Relaxed crystal structures

HfV3O9 (P21/c), relaxed in r2SCAN+U:
{"group": "P2_1/c", "cell": {"a": 8.769, "b": 10.429, "c": 7.785, "beta": 90.15}, "sites": [["Hf", "4e", 0.9392, 0.7484, 0.751], ["V", "4e", 0.568, 0.7525, 0.7958], ["V", "4e", 0.7371, 0.0385, 0.7758], ["V", "4e", 0.7366, 0.4591, 0.723], ["O", "4e", 0.7385, 0.8746, 0.7245], ["O", "4e", 0.7383, 0.6219, 0.7843], ["O", "4e", 0.9309, 0.7891, 0.0012], ["O", "4e", 0.5676, 0.7833, 0.9981], ["O", "4e", 0.8955, 0.1088, 0.7034], ["O", "4e", 0.582, 0.1145, 0.7064], ["O", "4e", 0.8962, 0.3883, 0.7922], ["O", "4e", 0.5844, 0.3767, 0.7864], ["O", "4e", 0.7367, 0.0507, -0.0005]]}

TiV3O9 (P21/c), relaxed in r2SCAN+U:
{"group": "P2_1/c", "cell": {"a": 8.541, "b": 10.327, "c": 7.625, "beta": 90}, "sites": [["Ti", "4e", 0.9365, 0.751, 0.7838], ["V", "4e", 0.5694, 0.7523, 0.795], ["V", "4e", 0.7459, 0.0387, 0.7705], ["V", "4e", 0.7459, 0.4583, 0.7261], ["O", "4e", 0.7467, 0.8722, 0.7235], ["O", "4e", 0.7467, 0.6227, 0.7907], ["O", "4e", 0.9324, 0.7865, 0.0011], ["O", "4e", 0.5685, 0.7866, 0.0015], ["O", "4e", 0.908, 0.1116, 0.6985], ["O", "4e", 0.5855, 0.1136, 0.7], ["O", "4e", 0.9076, 0.3808, 0.7903], ["O", "4e", 0.5877, 0.3768, 0.7891], ["O", "4e", 0.7449, 0.0503, 0.9984]]}
